Relaxed structures: FrAlPo2

Films of FrAlPo2 were cut with (001) or (100) faces. Each has the bulk's composition, and bare surfaces. Indices refer to the conventional cell of the ordered crystal (C2/c). The in-plane lattice was held at the bulk's, and all atoms relaxed.

FrAlPo2 (C2/c), relaxed in PBEsol (VASP):
{"group": "C2/c", "cell": {"a": 8.21, "b": 13.493, "c": 6.727, "beta": 114.34}, "sites": [["Al", "4e", 0, 0.4983, 0.25], ["Fr", "4e", 0, 0.1299, 0.75], ["Po", "8f", 0.1933, 0.3824, 0.6007]]}

FrAlPo2 (C2/c), relaxed in r2SCAN (VASP):
{"group": "C2/c", "cell": {"a": 8.47, "b": 13.88, "c": 6.784, "beta": 113.93}, "sites": [["Al", "4e", 0, 0.4983, 0.25], ["Fr", "4e", 0, 0.1324, 0.75], ["Po", "8f", 0.1878, 0.3875, 0.5984]]}

The (001) surface of FrAlPo2 (C2/c), 12.3 Å film, relaxed in HSE06 (VASP):
16
Lattice="8.13 0.0608 0 -3.6836 7.2479 0 0 0 24.0216" pbc="T T F"
Po 3.709 2.894 6.437
Fr -0.355 2.943 7.163
Al 3.748 5.041 7.776
Po -2.31 6.561 8.24
Po 1.84 5.788 9.481
Al 4.199 6.796 10.444
Fr 3.476 2.022 10.503
Po -0.607 1.993 11.41
Po 5.121 5.427 12.612
Fr 1.037 5.397 13.519
Al 0.315 0.624 13.577
Po 2.674 1.631 14.541
Po 6.824 0.858 15.782
Al 0.766 2.379 16.246
Fr 4.869 4.476 16.858
Po 0.805 4.525 17.584

The (001) surface of FrAlPo2 (C2/c), 12.3 Å film, relaxed in PBEsol (VASP):
16
Lattice="7.8974 0.0002 0 -3.6305 7.0134 0 0 0 24.0216" pbc="T T F"
Po 3.486 2.544 6.577
Fr -0.47 2.719 7.321
Al 3.563 4.75 7.828
Po -2.224 6.308 8.254
Po 1.619 5.589 9.465
Al 4.018 6.506 10.438
Fr 3.29 1.917 10.606
Po -0.652 1.995 11.433
Po 4.984 5.124 12.588
Fr 1.041 5.203 13.416
Al 0.314 0.614 13.583
Po 2.712 1.53 14.557
Po 6.556 0.811 15.768
Al 0.769 2.37 16.193
Fr 4.802 4.4 16.701
Po 0.845 4.576 17.444

The (001) surface of FrAlPo2 (C2/c), 12.3 Å film, relaxed in r2SCAN (VASP):
16
Lattice="8.1282 0.0117 0 -3.7264 7.2237 0 0 0 24.0216" pbc="T T F"
Po 3.673 2.766 6.495
Fr -0.397 2.869 7.236
Al 3.725 4.94 7.79
Po -2.316 6.497 8.255
Po 1.785 5.752 9.441
Al 4.155 6.719 10.433
Fr 3.45 1.963 10.57
Po -0.62 1.993 11.413
Po 5.089 5.352 12.609
Fr 1.019 5.382 13.452
Al 0.313 0.625 13.588
Po 2.683 1.593 14.581
Po 6.784 0.847 15.766
Al 0.743 2.405 16.231
Fr 4.865 4.475 16.785
Po 0.795 4.579 17.527

The (100) surface of FrAlPo2 (C2/c), 11.2 Å film, relaxed in HSE06 (VASP):
24
Lattice="6.7714 0 0 0 13.828 0 0 0 23.3682" pbc="T T F"
Po 1.707 1.51 6.31
Po 5.093 12.318 6.31
Al 0.006 0.016 7.765
Al 3.392 13.812 7.765
Fr 3.44 4.635 7.982
Fr 0.054 9.193 7.982
Po 5.072 1.459 9.357
Po 1.687 12.369 9.357
Po 0.066 5.418 10.171
Po 3.452 8.41 10.171
Fr 1.718 1.795 11.684
Al 5.104 6.872 11.684
Al 1.718 6.956 11.684
Fr 5.104 12.033 11.684
Po 3.371 5.418 13.197
Po 6.756 8.41 13.197
Po 5.136 1.459 14.011
Po 1.75 12.369 14.011
Fr 6.768 4.635 15.386
Fr 3.382 9.193 15.386
Al 3.43 0.016 15.603
Al 0.045 13.812 15.603
Po 1.73 1.51 17.058
Po 5.116 12.318 17.058

The (100) surface of FrAlPo2 (C2/c), 11.2 Å film, relaxed in PBEsol (VASP):
24
Lattice="6.7271 0 0 0 13.4936 0 0 0 23.3682" pbc="T T F"
Po 1.709 1.535 6.469
Po 5.073 11.959 6.469
Al 0.023 0.007 7.913
Al 3.386 13.487 7.913
Fr 3.398 4.605 8.149
Fr 0.034 8.888 8.149
Po 5.061 1.495 9.495
Po 1.698 11.999 9.495
Po 0.059 5.193 10.2
Po 3.423 8.301 10.2
Fr 1.707 1.733 11.684
Al 5.071 6.713 11.684
Al 1.707 6.781 11.684
Fr 5.071 11.76 11.684
Po 3.355 5.193 13.168
Po 6.719 8.301 13.168
Po 5.08 1.495 13.874
Po 1.717 11.999 13.874
Fr 0.017 4.605 15.219
Fr 3.38 8.888 15.219
Al 3.392 0.007 15.456
Al 0.028 13.487 15.456
Po 1.705 1.535 16.899
Po 5.069 11.959 16.899

The (100) surface of FrAlPo2 (C2/c), 11.2 Å film, relaxed in r2SCAN (VASP):
24
Lattice="6.7885 0 0 0 13.876 0 0 0 23.3682" pbc="T T F"
Po 1.7 1.529 6.361
Po 5.094 12.347 6.361
Al 0.003 0.006 7.803
Al 3.397 13.87 7.803
Fr 3.446 4.682 8.03
Fr 0.051 9.194 8.03
Po 5.089 1.477 9.385
Po 1.695 12.399 9.385
Po 0.063 5.417 10.186
Po 3.457 8.459 10.186
Fr 1.723 1.799 11.684
Al 5.117 6.9 11.684
Al 1.723 6.976 11.684
Fr 5.117 12.077 11.684
Po 3.382 5.417 13.182
Po 6.777 8.459 13.182
Po 5.145 1.477 13.983
Po 1.751 12.399 13.983
Fr 0 4.682 15.338
Fr 3.394 9.194 15.338
Al 3.443 0.006 15.565
Al 0.049 13.87 15.565
Po 1.746 1.529 17.007
Po 5.14 12.347 17.007
